Relaxed point defects in Cu2MgP2S6 (R3)

Each is one defect in a periodic cell, named by the atoms that it adds and removes. Nearby atoms may have rearranged, and its site needn't be the most stable one. Unless it was free, the lattice is the bulk crystal's, which may come from another functional.

Mg in place of one P atom (Cu10Mg6P9S30, charge -3), loosely relaxed in r2SCAN+rVV10:
55
Lattice="-6.1042 -3.5243 6.6085 -9.1563 5.2864 0 -6.1042 -7.0485 -6.6085" pbc="T T T"
P -9.159 -5.298 -6.537
Mg -12.334 -3.577 -5.395
P -9.166 -5.297 -4.312
P -12.222 0 -4.254
Cu -15.28 -1.803 -4.101
Cu -9.142 -1.763 -3.988
S -10.026 -7.054 -3.76
S -7.214 -5.175 -3.721
S -13.338 -5.145 -3.659
S -16.362 -3.689 -3.682
S -10.249 -3.669 -3.721
S -4.168 -3.66 -3.703
S -13.096 -1.739 -3.672
S -8.244 -0.309 -0.683
S -11.446 1.96 -0.654
S -11.053 -8.599 -0.478
S -14.134 -7.19 -0.471
S -11.376 -5.274 -0.471
S -2.159 0.014 -0.483
Mg -9.162 1.784 -0.459
S -5.012 1.911 -0.491
S -17.348 -5.246 -0.38
S -14.156 -3.345 -0.434
S -17.168 -1.899 -0.4
S -11.125 -1.867 -0.443
S -5.112 -1.925 -0.387
S -14.495 -0.039 -0.412
S -8.137 -3.493 -0.332
Cu -12.279 0.002 -0.201
Cu -6.156 0.052 -0.202
Cu -15.168 -5.273 -0.118
Cu -9.21 -5.38 -0.04
P -18.272 -3.527 0.129
P -12.197 -3.492 0.113
P -6.163 -3.547 0.163
Mg -12.202 -7.066 1.21
Mg -2.97 -1.887 1.158
Mg -9.092 -1.588 1.188
Mg -15.253 -1.753 1.314
P -9.158 1.763 2.1
P -12.184 -3.528 2.338
P -6.09 -3.522 2.382
Cu -6.124 0.039 2.513
Cu -12.159 0.001 2.558
Cu -9.137 -5.294 2.675
S -13.05 -5.303 2.873
S -10.244 -3.391 2.916
S -13.267 -1.905 2.931
S -9.987 0.015 2.942
S -13.294 1.88 2.921
S -16.378 -3.405 2.96
S -7.169 -1.893 2.964
S -16.106 0.007 3
S -13.92 0.123 6.025
Cu -6.08 -3.473 6.4

Mg in place of one P atom (Cu10Mg6P9S30, charge +2, atomic moments summing to 0.7 μB), relaxed in r2SCAN+rVV10:
55
Lattice="-6.1042 -3.5243 6.6085 -9.1563 5.2864 0 -6.1042 -7.0485 -6.6085" pbc="T T T"
P -9.101 -5.327 -6.475
Mg -12.038 -3.513 -5.288
P -12.207 -0.006 -4.252
P -9.091 -5.366 -4.238
S -16.191 -3.746 -4.015
Cu -15.145 -1.806 -4
Cu -9.153 -1.837 -3.992
S -9.933 -7.137 -3.677
S -7.149 -5.232 -3.648
S -10.175 -3.756 -3.588
S -4.142 -3.694 -3.64
S -12.968 -1.773 -3.603
S -6.995 -1.809 -3.619
S -13.208 -5.159 -3.541
Mg -9.486 1.973 -2.084
S -14.536 0.09 -0.589
S -14.145 -3.409 -0.498
S -17.27 -1.935 -0.524
S -2.153 -0.03 -0.488
S -11.33 1.874 -0.524
S -7.844 3.254 -0.459
S -11.127 -8.827 -0.394
S -14.115 -7.223 -0.446
S -17.396 -5.307 -0.439
S -11.347 -5.296 -0.402
S -8.156 -3.327 -0.434
S -5.212 -1.719 -0.427
S -4.946 1.911 -0.431
S -11.147 -1.864 -0.329
Cu -12.343 0.022 -0.265
Cu -9.156 -5.3 -0.152
Cu -15.204 -5.324 -0.14
Cu -9.105 5.043 -0.06
P -18.31 -3.574 0.116
P -6.182 -3.436 0.082
Cu -6.299 0.176 0.139
S -8.328 1.257 0.138
P -12.22 -3.549 0.155
Mg -15.265 -1.762 1.037
Mg -3.101 -1.783 1.119
Mg -12.21 -7.115 1.26
Mg -9.228 -2.002 1.411
P -6.073 -3.479 2.314
P -8.953 1.66 2.28
P -12.27 -3.589 2.398
Cu -12.156 -0.008 2.525
Cu -9.259 -5.288 2.598
S -7.057 -5.28 2.705
S -16.288 -3.408 2.839
S -9.952 -0.028 2.82
Cu -6.032 -0.025 2.774
S -13.347 -1.874 2.881
S -13.295 1.854 2.9
S -7.179 -1.914 2.978
S -10.362 -3.437 3.096

Mg in place of one P atom (Cu10Mg6P9S30, charge -2, atomic moments summing to 0.7 μB), loosely relaxed in r2SCAN+rVV10:
55
Lattice="-6.1042 -3.5243 6.6085 -9.1563 5.2864 0 -6.1042 -7.0485 -6.6085" pbc="T T T"
P -9.161 -5.283 -6.572
Mg -12.283 -3.603 -5.399
P -9.169 -5.299 -4.335
P -12.237 0.004 -4.244
Cu -15.273 -1.787 -4.093
Cu -9.142 -1.781 -4.035
S -10.029 -7.048 -3.759
S -13.385 -5.179 -3.844
S -16.281 -3.719 -3.838
S -7.22 -5.171 -3.732
S -10.252 -3.67 -3.736
S -13.08 -1.739 -3.672
S -4.157 -3.66 -3.649
Mg -9.164 1.79 -1.591
S -11.086 -8.593 -0.462
S -14.138 -7.175 -0.489
S -14.159 -3.386 -0.476
S -11.131 -1.902 -0.456
S -14.479 -0.016 -0.469
S -2.174 0.025 -0.515
S -5.003 1.911 -0.528
S -17.438 -5.266 -0.437
S -11.358 -5.292 -0.434
S -8.092 -3.4 -0.384
S -17.2 -1.902 -0.445
S -4.996 -1.942 -0.429
S -8.222 0.02 -0.268
S -11.155 1.806 -0.252
S -8.095 3.478 -0.27
Cu -15.248 -5.288 -0.205
Cu -12.295 -0.037 -0.175
Cu -6.057 -0.022 -0.188
Cu -9.164 -5.312 -0.112
P -18.301 -3.524 0.123
P -12.208 -3.519 0.106
P -6.121 -3.525 0.147
Mg -12.23 -7.063 1.238
Mg -15.253 -1.765 1.182
Mg -2.944 -1.796 1.22
Mg -9.15 -1.646 1.233
P -9.147 1.756 1.65
P -12.207 -3.542 2.349
P -6.066 -3.505 2.389
Cu -6.119 0.027 2.514
Cu -9.171 -5.287 2.64
Cu -12.155 0.006 2.554
S -9.983 0.077 2.782
S -13.071 -5.291 2.939
S -16.335 -3.395 2.907
S -10.27 -3.388 2.931
S -13.309 -1.877 2.894
S -16.131 -0.034 2.917
S -7.172 -1.906 2.955
S -13.295 1.864 2.975
Cu -6.09 -3.44 6.412

Mg in place of one S atom (Cu10Mg6P10S29, charge +2), loosely relaxed in r2SCAN+rVV10:
55
Lattice="-6.1042 -3.5243 6.6085 -9.1563 5.2864 0 -6.1042 -7.0485 -6.6085" pbc="T T T"
P -9.176 -5.313 -6.51
Mg -12.252 -3.572 -5.435
P -9.106 -5.339 -4.261
P -12.217 0.029 -4.255
Cu -9.064 -1.741 -4.221
Cu -15.251 -1.788 -3.897
S -10.214 -3.622 -3.811
S -13.285 -5.183 -3.738
S -7.177 -5.147 -3.667
S -16.361 -3.687 -3.674
S -4.129 -3.649 -3.674
S -9.986 -7.056 -3.634
S -13.036 -1.761 -3.598
S -10.266 0.049 -3.568
Mg -10.951 -1.924 -1.994
S -11.383 -5.349 -0.597
S -14.146 -3.382 -0.551
S -14.474 0.069 -0.553
S -14.174 -7.226 -0.481
S -5.1 -1.872 -0.484
S -8.437 -0.082 -0.461
S -2.201 -0.012 -0.485
S -11.138 1.885 -0.54
S -5.036 1.858 -0.469
S -8.084 3.323 -0.489
S -11.097 -8.738 -0.433
S -17.435 -5.312 -0.434
S -8.202 -3.36 -0.415
S -17.206 -1.923 -0.421
Cu -15.223 -5.29 -0.264
Cu -9.215 -5.329 -0.187
Cu -6.227 -0.008 -0.162
P -12.11 -3.48 -0.131
P -18.296 -3.559 0.12
P -6.205 -3.493 0.066
P -9.225 1.738 0.115
Cu -12.702 0.811 0.59
Mg -15.169 -1.755 1.135
Mg -12.187 -7.06 1.165
Mg -3.039 -1.682 1.19
Mg -8.897 -1.716 1.463
P -12.12 -3.51 2.132
P -6.089 -3.592 2.31
P -9.149 1.756 2.354
Cu -9.095 -5.306 2.528
Cu -6.063 -0.03 2.574
S -13.225 1.785 2.731
S -12.993 -5.253 2.755
S -10.206 -3.412 2.819
S -13.262 -1.959 2.815
Cu -12.082 -0.125 2.832
S -16.068 -0.068 2.889
S -9.922 -0.014 3.016
S -7.041 -1.97 3.084
Cu -15.266 1.702 6.504

Mg in place of one S atom (Cu10Mg6P10S29, charge -2), loosely relaxed in r2SCAN+rVV10:
55
Lattice="-6.1042 -3.5243 6.6085 -9.1563 5.2864 0 -6.1042 -7.0485 -6.6085" pbc="T T T"
Mg -11.957 -3.518 -5.187
P -9.272 -5.229 -4.454
P -12.313 0.067 -4.313
Cu -15.383 -1.708 -4.106
Cu -9.239 -1.714 -4.02
S -9.965 -7.093 -3.828
S -16.359 -3.662 -3.776
S -13.215 -1.664 -3.781
S -13.3 -5.207 -3.65
S -7.31 -5.126 -3.745
S -4.216 -3.588 -3.746
S -10.541 -3.282 -3.159
Mg -10.443 -1.789 -1.328
S -2.103 -0.138 -0.738
S -14.172 -7.308 -0.589
S -4.893 -2.033 -0.567
S -10.87 1.995 -0.645
S -11.102 -8.667 -0.525
S -8.097 -7.074 -0.466
S -4.992 1.792 -0.474
S -11.54 -5.35 -0.435
S -17.442 -5.252 -0.442
S -14.259 -3.49 -0.385
S -8.289 -0.07 -0.42
S -7.829 3.394 -0.394
S -13.941 -0.2 -0.332
Cu -9.341 -5.252 -0.217
P -6.043 -3.757 -0.199
S -8.744 -3.125 -0.238
Cu -6.059 -0.166 -0.242
Cu -15.259 -5.441 -0.127
P -12.219 -3.459 0.043
P -2.981 1.567 0.007
P -18.31 -3.465 0.073
P -8.987 1.794 0.073
Cu -11.949 0.346 0.18
Mg -3.03 -1.733 1.097
Mg -12.342 -7.082 1.212
Mg -15.23 -1.782 1.186
Mg -9.041 -1.847 1.683
P -6.045 -3.584 2.082
P -12.264 -3.554 2.3
P -9.117 1.78 2.3
Cu -9.161 -5.235 2.478
Cu -6.044 0 2.5
Cu -12.253 -0.102 2.599
S -6.959 -5.284 2.78
S -13.275 1.847 2.777
S -13.173 -5.293 2.884
S -16.476 -3.31 2.93
S -6.988 -1.959 2.933
S -10.074 0.04 2.875
S -13.369 -1.97 2.986
S -10.375 -3.464 3.081
Cu -15.198 1.712 6.379

Mg in place of one S atom (Cu10Mg6P10S29, charge -4), loosely relaxed in r2SCAN+rVV10:
55
Lattice="-6.1042 -3.5243 6.6085 -9.1563 5.2864 0 -6.1042 -7.0485 -6.6085" pbc="T T T"
Mg -11.973 -3.544 -5.193
P -9.298 -5.248 -4.507
P -12.277 0.098 -4.307
Cu -15.348 -1.655 -4.115
Cu -9.257 -1.683 -3.963
S -10.023 -7.101 -3.876
S -16.353 -3.587 -3.774
S -13.184 -1.631 -3.759
S -7.361 -5.133 -3.713
S -4.211 -3.576 -3.733
S -13.312 -5.17 -3.598
S -10.537 -3.314 -3.206
Mg -10.584 -2.005 -1.238
S -2.079 -0.191 -0.762
S -14.122 -7.335 -0.565
S -4.865 -2.054 -0.555
S -11.1 -8.682 -0.492
S -8.094 -7.084 -0.491
S -4.921 1.814 -0.532
S -10.854 1.969 -0.547
S -11.541 -5.501 -0.372
S -17.451 -5.265 -0.434
S -14.317 -3.542 -0.383
S -8.655 -3.17 -0.295
S -8.095 0.018 -0.331
S -7.796 3.404 -0.345
Cu -9.336 -5.261 -0.241
P -5.988 -3.809 -0.154
Cu -5.905 -0.145 -0.188
Cu -15.274 -5.507 -0.089
P -12.261 -3.591 -0.029
S -13.623 -0.076 0.019
P -2.937 1.526 -0.031
P -18.3 -3.471 0.08
Cu -11.408 -0.118 0.091
P -8.96 1.796 0.122
Mg -3.04 -1.838 1.128
Mg -15.169 -1.707 1.145
Mg -12.362 -7.117 1.29
Mg -9.4 -1.605 1.35
P -6.161 -3.496 2.077
P -12.289 -3.527 2.245
Cu -12.403 0.008 2.34
Cu -9.216 -5.199 2.445
P -9.14 1.809 2.355
Cu -6.116 -0.008 2.532
S -7.023 -5.247 2.748
S -7.247 -1.896 2.795
S -13.179 -5.267 2.896
S -16.438 -3.251 2.876
S -13.443 1.94 2.906
S -10.388 -3.39 2.96
S -13.369 -1.955 2.981
S -10.179 0.176 2.984
Cu -15.188 1.7 6.366

Mg in place of one S atom (Cu10Mg6P10S29, charge +1, atomic moments summing to 0.7 μB), loosely relaxed in r2SCAN+rVV10:
55
Lattice="-6.1042 -3.5243 6.6085 -9.1563 5.2864 0 -6.1042 -7.0485 -6.6085" pbc="T T T"
P -9.185 -5.31 -6.516
Mg -12.26 -3.534 -5.435
P -9.12 -5.324 -4.271
Cu -9.07 -1.747 -4.296
P -12.227 -0.026 -4.226
Cu -15.25 -1.771 -3.942
S -13.295 -5.179 -3.751
S -10.241 -3.624 -3.826
S -7.193 -5.148 -3.657
S -16.359 -3.674 -3.683
S -4.119 -3.676 -3.657
S -9.997 -7.043 -3.646
S -13.053 -1.801 -3.622
S -10.268 0.016 -3.567
Mg -10.278 -2.011 -1.752
S -11.514 -5.373 -0.587
S -11.104 1.931 -0.563
S -14.182 -7.223 -0.478
S -17.464 -5.283 -0.467
S -14.201 -3.39 -0.496
S -4.993 -1.878 -0.491
S -14.297 -0.013 -0.526
S -2.191 0.001 -0.485
S -5.047 1.857 -0.461
S -8.059 3.352 -0.508
S -11.106 -8.71 -0.426
S -8.622 -3.248 -0.431
S -17.248 -1.866 -0.378
S -8.413 -0.062 -0.441
Cu -15.259 -5.305 -0.286
Cu -9.336 -5.324 -0.211
Cu -6.196 -0.056 -0.206
P -12.151 -3.465 -0.118
P -6.138 -3.544 -0.056
P -18.306 -3.532 0.142
P -9.202 1.77 0.093
Cu -12.608 0.835 0.616
Mg -12.195 -7.062 1.204
Mg -15.168 -1.738 1.152
Mg -3.031 -1.675 1.197
Mg -8.97 -1.767 1.497
P -6.076 -3.589 2.206
P -12.142 -3.53 2.159
P -9.154 1.769 2.332
Cu -9.111 -5.313 2.514
Cu -6.07 -0.021 2.532
S -13.227 1.791 2.743
S -13.021 -5.274 2.793
Cu -12.107 -0.135 2.848
S -16.073 -0.044 2.848
S -10.25 -3.446 2.91
S -13.279 -1.98 2.865
S -7.03 -1.971 3.013
S -9.941 -0.001 2.997
Cu -15.259 1.72 6.494

Mg in place of one S atom (Cu10Mg6P10S29, charge -1, atomic moments summing to 0.4 μB), loosely relaxed in r2SCAN+rVV10:
55
Lattice="-6.1042 -3.5243 6.6085 -9.1563 5.2864 0 -6.1042 -7.0485 -6.6085" pbc="T T T"
P -9.159 -5.354 -6.493
Mg -12.193 -3.549 -5.418
P -9.14 -5.342 -4.255
P -12.201 0.026 -4.21
Cu -9.099 -1.76 -4.109
Cu -15.212 -1.76 -3.92
S -10.252 -3.654 -3.817
S -13.284 -5.167 -3.7
S -16.326 -3.66 -3.699
S -10.013 -7.063 -3.637
S -7.211 -5.165 -3.606
S -4.115 -3.65 -3.61
S -13.008 -1.775 -3.604
S -10.251 0.081 -3.586
Mg -10.816 -1.872 -1.515
S -8.924 -3.064 -0.681
S -11.609 -5.461 -0.484
S -17.514 -5.228 -0.471
S -4.878 -1.986 -0.47
S -8.244 0.039 -0.483
S -5.003 1.821 -0.451
S -10.976 2.034 -0.544
S -7.946 3.443 -0.478
S -11.13 -8.658 -0.359
S -14.174 -7.26 -0.439
S -14.36 -3.495 -0.374
S -2.163 -0.047 -0.425
S -8.148 -7.034 -0.334
Cu -9.404 -5.192 -0.279
S -13.977 -0.107 -0.297
Cu -6.054 -0.138 -0.206
Cu -15.347 -5.426 -0.144
P -6.052 -3.691 -0.097
P -12.304 -3.558 -0.092
Cu -11.834 0.08 -0.04
P -9.06 1.821 0.062
P -18.318 -3.461 0.164
Mg -15.178 -1.712 1.212
Mg -12.241 -7.049 1.327
Mg -3.061 -1.826 1.252
Mg -9.131 -1.711 1.267
P -6.057 -3.557 2.144
P -12.195 -3.507 2.182
P -9.121 1.785 2.299
Cu -9.138 -5.273 2.462
Cu -12.207 -0.007 2.474
Cu -6.081 -0.018 2.52
S -10.271 -3.402 2.843
S -7.142 -1.938 2.824
S -16.107 0.012 2.843
S -13.035 -5.24 2.911
S -13.266 -1.926 2.904
S -10.021 0.047 2.879
S -13.32 1.872 2.929
Cu -15.237 1.751 6.521

Mg in place of one S atom (Cu10Mg6P10S29, charge -3, atomic moments summing to 0.4 μB), loosely relaxed in r2SCAN+rVV10:
55
Lattice="-6.1042 -3.5243 6.6085 -9.1563 5.2864 0 -6.1042 -7.0485 -6.6085" pbc="T T T"
Mg -11.968 -3.539 -5.199
P -9.291 -5.231 -4.492
P -12.298 0.082 -4.303
Cu -15.367 -1.68 -4.115
Cu -9.259 -1.707 -3.977
S -10.002 -7.087 -3.857
S -16.366 -3.621 -3.792
S -13.202 -1.649 -3.765
S -7.344 -5.131 -3.728
S -4.224 -3.588 -3.723
S -13.336 -5.195 -3.628
S -10.551 -3.318 -3.181
Mg -10.526 -1.948 -1.262
S -2.088 -0.172 -0.76
S -14.145 -7.324 -0.583
S -4.874 -2.063 -0.555
S -10.844 2.002 -0.63
S -11.101 -8.662 -0.499
S -8.098 -7.065 -0.464
S -4.947 1.798 -0.516
S -11.546 -5.419 -0.391
S -17.442 -5.248 -0.438
S -14.3 -3.515 -0.387
S -8.168 -0.011 -0.39
S -7.791 3.417 -0.38
S -8.639 -3.151 -0.3
Cu -9.345 -5.238 -0.22
Cu -5.964 -0.163 -0.213
Cu -15.265 -5.482 -0.1
P -5.971 -3.82 -0.14
P -12.261 -3.529 0.028
S -13.656 -0.131 -0.005
P -2.953 1.539 -0.019
P -18.304 -3.461 0.084
Cu -11.467 0.033 0.127
P -8.962 1.816 0.067
Mg -3.041 -1.793 1.117
Mg -15.203 -1.746 1.186
Mg -12.356 -7.102 1.257
Mg -9.189 -1.7 1.474
P -6.117 -3.524 2.113
P -12.297 -3.543 2.289
Cu -12.464 -0.034 2.344
P -9.148 1.798 2.291
Cu -9.208 -5.222 2.481
Cu -6.087 0.001 2.516
S -7.01 -5.258 2.774
S -10.212 0.123 2.821
S -13.182 -5.288 2.907
S -16.462 -3.285 2.907
S -7.156 -1.91 2.868
S -13.396 1.923 2.908
S -10.383 -3.408 2.985
S -13.382 -1.976 3.02
Cu -15.19 1.713 6.361

Mg in place of one S atom (Cu10Mg6P10S29, charge -5, atomic moments summing to 0.7 μB), loosely relaxed in r2SCAN+rVV10:
55
Lattice="-6.1042 -3.5243 6.6085 -9.1563 5.2864 0 -6.1042 -7.0485 -6.6085" pbc="T T T"
Mg -11.972 -3.582 -5.139
P -9.283 -5.212 -4.536
Cu -15.335 -1.662 -4.131
Cu -9.262 -1.753 -3.979
S -10.028 -7.06 -3.883
S -13.163 -1.631 -3.806
S -7.347 -5.127 -3.747
S -16.375 -3.578 -3.747
S -13.346 -5.177 -3.577
S -10.534 -3.38 -3.155
Mg -10.61 -1.959 -1.266
S -2.067 -0.229 -0.741
S -14.085 -7.379 -0.612
S -4.903 1.749 -0.561
S -11.089 -8.672 -0.484
S -4.902 -2.105 -0.537
S -10.872 1.972 -0.531
S -11.575 -5.445 -0.416
S -8.577 -3.003 -0.37
S -8.05 -6.707 -0.285
S -17.44 -5.527 -0.335
S -14.409 -3.56 -0.349
S -8.103 0.047 -0.296
S -7.797 3.4 -0.331
Cu -9.421 -5.019 -0.241
Cu -5.908 -0.181 -0.184
Cu -15.27 -5.579 -0.119
P -6.04 -3.851 -0.104
P -12.341 -3.559 -0.065
P -18.179 -3.47 -0.109
P -2.92 1.505 -0.052
S -13.62 -0.1 0.087
Cu -11.409 -0.106 0.116
P -8.974 1.824 0.137
Mg -3.064 -1.823 1.139
Mg -12.299 -7.147 1.237
Mg -15.21 -1.689 1.21
Mg -9.402 -1.572 1.338
P -18.335 -3.457 2.149
P -6.172 -3.505 2.132
P -12.302 -3.544 2.211
Cu -12.442 0.005 2.349
Cu -9.173 -5.259 2.398
P -9.172 1.815 2.368
Cu -6.122 -0.001 2.531
S -10.277 -7.154 2.82
S -7.256 -1.887 2.817
S -13.169 -5.296 2.854
S -6.999 -5.225 2.887
S -10.37 -3.437 2.866
S -16.432 -3.308 2.881
S -13.439 1.959 2.926
S -13.35 -1.984 3.019
S -10.204 0.174 2.984
Cu -15.165 1.715 6.36

Cu in place of one Mg atom (Cu11Mg4P10S30, charge +1, atomic moments summing to 1.7 μB), relaxed in r2SCAN+rVV10:
55
Lattice="-6.1042 -3.5243 6.6085 -9.1563 5.2864 0 -6.1042 -7.0485 -6.6085" pbc="T T T"
P -9.154 -5.293 -6.516
Mg -12.198 -3.532 -5.396
P -9.144 -5.289 -4.285
P -12.185 0.027 -4.303
Cu -9.159 -1.759 -4.044
Cu -15.212 -1.749 -4.032
S -10.004 -7.045 -3.693
S -13.311 -5.179 -3.693
S -7.198 -5.156 -3.697
S -10.24 -3.666 -3.698
S -4.134 -3.662 -3.688
S -16.326 -3.65 -3.703
S -13.02 -1.738 -3.704
S -11.091 -8.632 -0.496
S -14.166 -7.185 -0.481
S -17.458 -5.266 -0.505
S -11.391 -5.268 -0.497
S -8.059 -3.382 -0.503
S -11.113 -1.903 -0.502
S -4.984 -1.942 -0.492
S -8.301 0.005 -0.504
S -2.168 0.01 -0.482
S -11.11 1.905 -0.488
S -5.011 1.872 -0.471
S -8.05 3.383 -0.49
S -14.227 -3.339 -0.431
S -17.17 -1.857 -0.42
S -14.403 -0.058 -0.421
Cu -15.257 -5.277 -0.158
Cu -9.186 -5.28 -0.169
Cu -12.211 0 -0.15
Cu -6.106 -0.054 -0.145
P -18.295 -3.51 0.086
P -12.23 -3.502 0.086
P -6.111 -3.547 0.086
P -9.152 1.761 0.084
Mg -12.214 -7.042 1.225
Cu -15.273 -1.756 1.197
Mg -9.158 -1.753 1.203
Mg -3.036 -1.764 1.228
P -12.24 -3.509 2.305
P -6.103 -3.547 2.304
P -9.152 1.764 2.318
Cu -9.179 -5.255 2.567
Cu -12.208 -0.003 2.566
Cu -6.098 -0.036 2.585
S -16.301 -3.353 2.817
S -13.368 -1.863 2.819
S -16.14 -0.06 2.802
S -13.071 -5.265 2.911
S -10.295 -3.361 2.908
S -7.209 -1.942 2.91
S -10.021 0.006 2.898
S -13.329 1.881 2.924
Cu -6.067 -3.506 6.455

Cu in place of one Mg atom (Cu11Mg4P10S30, charge -1), relaxed in r2SCAN+rVV10:
55
Lattice="-6.1042 -3.5243 6.6085 -9.1563 5.2864 0 -6.1042 -7.0485 -6.6085" pbc="T T T"
P -9.157 -5.28 -6.517
Mg -12.204 -3.498 -5.398
P -9.152 -5.284 -4.288
P -12.172 0.007 -4.284
Cu -15.243 -1.763 -4.026
Cu -9.158 -1.755 -4.028
S -10.017 -7.042 -3.708
S -13.312 -5.16 -3.719
S -7.204 -5.159 -3.707
S -16.35 -3.663 -3.711
S -10.243 -3.663 -3.702
S -4.128 -3.667 -3.689
S -13.056 -1.758 -3.713
S -11.115 -8.655 -0.468
S -14.162 -7.177 -0.468
S -17.456 -5.264 -0.487
S -11.354 -5.274 -0.482
S -8.057 -3.387 -0.498
S -11.118 -1.897 -0.485
S -5.001 -1.902 -0.477
S -14.421 -0.023 -0.466
S -8.3 0.009 -0.492
S -2.196 0.01 -0.479
S -11.117 1.907 -0.49
S -5.011 1.909 -0.481
S -8.059 3.39 -0.485
S -14.189 -3.345 -0.449
S -17.173 -1.894 -0.443
Cu -15.255 -5.272 -0.157
Cu -9.156 -5.302 -0.162
Cu -12.228 0.004 -0.171
Cu -6.105 -0.006 -0.158
P -6.096 -3.552 0.075
P -18.297 -3.489 0.09
P -12.241 -3.516 0.083
P -9.162 1.764 0.078
Mg -12.184 -7.026 1.229
Cu -15.209 -1.789 1.204
Mg -9.161 -1.786 1.201
Mg -3.07 -1.776 1.218
P -6.122 -3.557 2.309
P -12.223 -3.496 2.319
P -9.158 1.762 2.308
Cu -9.139 -5.285 2.576
Cu -12.21 -0.01 2.57
Cu -6.101 -0.008 2.559
S -16.104 -0.036 2.846
S -13.069 -5.269 2.902
S -16.338 -3.366 2.867
S -10.26 -3.398 2.894
S -13.336 -1.896 2.867
S -7.199 -1.909 2.887
S -10.02 0.005 2.884
S -13.325 1.882 2.899
Cu -6.103 -3.518 6.455

Cu in place of one Mg atom (Cu11Mg4P10S30, charge -3), loosely relaxed in r2SCAN+rVV10:
55
Lattice="-6.1042 -3.5243 6.6085 -9.1563 5.2864 0 -6.1042 -7.0485 -6.6085" pbc="T T T"
P -9.19 -5.29 -6.51
Mg -12.382 -3.688 -5.23
P -9.119 -5.32 -4.289
P -12.177 -0.001 -4.313
Cu -9.132 -1.754 -4.053
Cu -15.23 -1.81 -4.02
S -9.91 -7.114 -3.769
S -4.143 -3.659 -3.776
S -7.158 -5.173 -3.747
S -16.248 -3.741 -3.748
S -10.183 -3.679 -3.708
S -13.044 -1.742 -3.668
S -13.129 -5.128 -3.188
S -11.312 1.978 -1.055
S -8.446 0.031 -0.557
S -11.142 -8.67 -0.485
S -14.206 -7.17 -0.46
S -8.11 -3.375 -0.459
S -17.201 -1.929 -0.462
S -5.085 -1.839 -0.474
S -14.497 -0.006 -0.504
S -2.211 0.037 -0.548
S -17.517 -5.33 -0.441
S -11.332 -5.241 -0.395
S -14.223 -3.332 -0.36
S -11.173 -1.85 -0.442
Cu -12.281 0.09 -0.384
S -5.079 1.892 -0.398
S -8.168 3.329 -0.406
Cu -15.31 -5.264 -0.165
Cu -9.135 -5.321 -0.109
Cu -6.277 0.023 -0.126
P -6.128 -3.513 0.04
P -18.324 -3.533 0.07
P -12.255 -3.487 0.137
P -9.512 1.744 0.115
Mg -2.878 -1.944 1.029
Mg -12.217 -7.029 1.202
Cu -15.202 -1.725 1.246
Mg -9.148 -1.645 1.21
P -6.066 -3.529 2.264
P -8.834 1.72 2.291
P -12.195 -3.472 2.36
Cu -12.059 -0.011 2.548
Cu -9.104 -5.284 2.614
Cu -6.02 0.064 2.736
S -16.332 -3.371 2.812
S -16.057 0 2.839
S -13.236 1.863 2.781
S -13.048 -5.256 2.918
S -10.223 -3.389 2.897
S -13.274 -1.857 2.905
S -7.122 -1.875 2.867
S -9.891 0.001 2.961
Cu -6.121 -3.543 6.437

Cu in place of one Mg atom (Cu11Mg4P10S30, charge +2, atomic moments summing to 0.8 μB), loosely relaxed in r2SCAN+rVV10:
55
Lattice="-6.1042 -3.5243 6.6085 -9.1563 5.2864 0 -6.1042 -7.0485 -6.6085" pbc="T T T"
P -9.151 -5.314 -6.511
Mg -12.194 -3.543 -5.404
P -9.139 -5.284 -4.281
P -12.191 0.042 -4.325
Cu -9.164 -1.743 -4.088
Cu -15.194 -1.733 -4.034
S -9.995 -7.037 -3.676
S -13.313 -5.173 -3.679
S -7.194 -5.147 -3.685
S -10.235 -3.653 -3.703
S -4.135 -3.656 -3.694
S -16.311 -3.635 -3.7
S -12.999 -1.725 -3.702
S -11.085 -8.628 -0.516
S -14.172 -7.203 -0.497
S -17.455 -5.271 -0.518
S -11.379 -5.286 -0.511
S -14.21 -3.36 -0.488
S -8.054 -3.394 -0.487
S -4.968 -1.984 -0.493
S -11.105 -1.918 -0.525
S -8.301 0.006 -0.516
S -2.152 -0.006 -0.478
S -5.013 1.833 -0.461
S -11.116 1.896 -0.484
S -8.052 3.375 -0.502
S -17.156 -1.852 -0.417
S -14.4 -0.093 -0.353
Cu -15.249 -5.285 -0.192
Cu -9.181 -5.291 -0.152
Cu -6.108 -0.108 -0.143
Cu -12.2 -0.02 -0.12
P -6.118 -3.562 0.125
P -18.292 -3.517 0.074
P -12.226 -3.518 0.057
P -9.154 1.758 0.084
Mg -12.22 -7.04 1.216
Mg -3.028 -1.764 1.246
Cu -15.321 -1.741 1.204
Mg -9.165 -1.744 1.201
P -12.254 -3.506 2.278
P -6.115 -3.526 2.341
P -9.151 1.77 2.318
Cu -9.2 -5.232 2.595
Cu -12.227 0.011 2.571
Cu -6.087 -0.015 2.58
S -16.28 -3.326 2.769
S -13.387 -1.852 2.789
S -13.076 -5.261 2.9
S -7.011 -5.31 2.861
S -10.321 -3.34 2.914
S -7.216 -1.906 2.917
S -10.035 0.015 2.898
S -13.342 1.897 2.966
Cu -6.046 -3.503 6.459
